Relaxed point defects in Hf2GaTaO8 (Imm2)

Each is one defect in a periodic cell, named by the atoms that it adds and removes. Nearby atoms may have rearranged, and its site needn't be the most stable one. Unless it was free, the lattice is the bulk crystal's, which may come from another functional.

One interstitial H atom (Ga6HHf12O48Ta6, charge +1), loosely relaxed in r2SCAN:
73
Lattice="-6.6643 6.7623 0 -3.3321 3.3811 -9.3701 -9.9964 -3.3811 3.1234" pbc="T T T"
O -7.968 6.746 -7.861
O -12.04 6.753 -7.863
Ta -6.662 3.369 -7.845
O -4.665 3.375 -7.788
Hf -10.006 6.769 -7.818
O -8.672 3.387 -7.729
O -13.332 2.072 -6.326
O -6.661 2.062 -6.318
Ga -3.413 3.36 -6.283
O -13.334 4.676 -6.304
O -6.651 4.672 -6.301
Hf -6.69 6.735 -6.287
Hf -13.336 6.751 -6.278
O -10.004 1.302 -6.191
Ga -16.651 3.379 -6.206
Ga -10.01 3.37 -6.229
O -16.666 5.444 -6.163
O -10.002 5.45 -6.183
O -9.962 8.096 -6.174
Ta -9.998 0.017 -4.71
Hf -13.335 3.349 -4.697
O -4.609 3.346 -4.746
O -15.366 3.37 -4.727
O -11.296 3.358 -4.741
O -8.705 3.361 -4.733
Hf -6.675 3.359 -4.701
Ta -9.99 6.749 -4.716
O -12.018 0.02 -4.613
O -7.986 6.745 -4.624
O -14.651 6.77 -4.619
O -11.998 6.778 -4.64
O -3.293 1.33 -3.196
Hf -10.019 3.368 -3.161
O -16.682 5.439 -3.181
O -10.006 5.45 -3.188
Ga -6.615 0.011 -3.121
O -9.98 1.287 -3.146
Hf -3.461 3.376 -3.059
O -13.311 4.703 -3.079
O -6.648 4.684 -3.069
Ga -6.673 6.745 -3.105
O -13.349 2.067 -3.037
O -6.651 2.069 -3.047
H -11.938 1.188 -1.696
Hf -9.831 -0.089 -1.566
O -7.89 -0.022 -1.615
O -5.346 0.007 -1.619
O -12.006 0.21 -1.627
Ta -13.376 3.444 -1.59
Ta -6.725 3.39 -1.582
O -7.952 6.741 -1.613
Hf -9.976 6.76 -1.574
O -11.341 3.304 -1.513
O -15.354 3.425 -1.509
O -8.692 3.397 -1.506
O -4.672 3.394 -1.467
O -13.352 2.061 -0.085
O -6.671 2.077 -0.063
O -6.67 4.691 -0.057
Hf -6.599 0.016 -0.001
O -9.976 1.29 0.026
Ga -10.015 3.359 0.018
O -13.308 4.693 -0.048
O -10.019 -1.33 0.06
O -3.334 1.31 0.062
O -10.022 5.44 0.056
Ta -10.004 0.019 1.525
O -15.358 3.37 1.492
O -11.294 3.351 1.505
O -12.02 0.018 1.604
O -7.988 0.002 1.599
Hf -13.324 3.346 1.552
Hf -16.631 3.386 3.074

One interstitial H atom (Ga6HHf12O48Ta6, charge -1), loosely relaxed in r2SCAN:
73
Lattice="-6.6643 6.7623 0 -3.3321 3.3811 -9.3701 -9.9964 -3.3811 3.1234" pbc="T T T"
Ga -6.72 6.773 -9.291
O -8.706 3.371 -7.781
Ta -6.732 3.374 -7.841
O -4.679 3.379 -7.779
Hf -10.01 6.74 -7.823
O -12.022 6.82 -7.835
O -7.969 6.759 -7.828
O -13.336 2.076 -6.351
O -6.675 2.07 -6.309
Ga -3.416 3.387 -6.29
O -13.335 4.691 -6.347
O -6.675 4.682 -6.314
Hf -13.34 6.746 -6.276
O -9.977 1.314 -6.19
Ga -10.031 3.373 -6.242
O -9.989 5.443 -6.173
O -16.664 5.461 -6.161
O -10.02 8.057 -6.201
O -8.695 3.381 -4.753
O -12.012 0.019 -4.682
Ta -10.014 0.009 -4.696
O -15.363 3.383 -4.694
Hf -13.323 3.384 -4.75
O -11.29 3.375 -4.727
Hf -6.636 3.374 -4.695
O -4.611 3.383 -4.703
Ta -9.996 6.772 -4.723
O -14.652 6.764 -4.637
O -12.006 6.774 -4.629
O -7.98 6.789 -4.62
O -9.995 1.311 -3.167
O -3.302 1.318 -3.181
Hf -9.959 3.383 -3.163
O -16.665 5.456 -3.177
O -10.013 5.463 -3.189
Ga -6.675 -0.004 -3.104
O -13.345 2.083 -3.097
O -6.672 2.071 -3.062
Hf -16.637 3.386 -3.126
O -13.31 4.694 -3.075
O -6.665 4.703 -3.077
O -12.091 -0.004 -1.83
O -7.999 -0.009 -1.668
O -5.397 0.001 -1.594
Hf -3.37 0.004 -1.57
Ta -13.297 3.373 -1.624
Ta -6.618 3.391 -1.601
O -7.97 6.781 -1.635
Hf -10.086 0.002 -1.529
O -15.311 3.318 -1.517
O -11.298 3.366 -1.515
O -8.65 3.44 -1.53
O -4.638 3.395 -1.537
O -13.254 2.065 -0.069
O -6.665 2.071 -0.08
O -13.341 4.675 -0.071
O -6.653 4.682 -0.055
Hf -6.682 6.773 -0.051
Hf -13.179 0.005 -0.039
H -11.288 -0.017 0.023
Hf -6.811 -0.014 -0.038
Ga -16.618 3.369 0.021
Ga -9.942 3.392 0.008
O -9.722 -1.399 0.059
O -3.369 1.303 0.074
O -9.739 1.399 0.051
O -10 5.444 0.053
Ta -10.133 -0.003 1.434
O -15.346 3.302 1.528
O -11.278 3.363 1.492
O -8.008 0.01 1.641
Hf -13.319 3.377 1.554
O -12.084 0.003 1.825
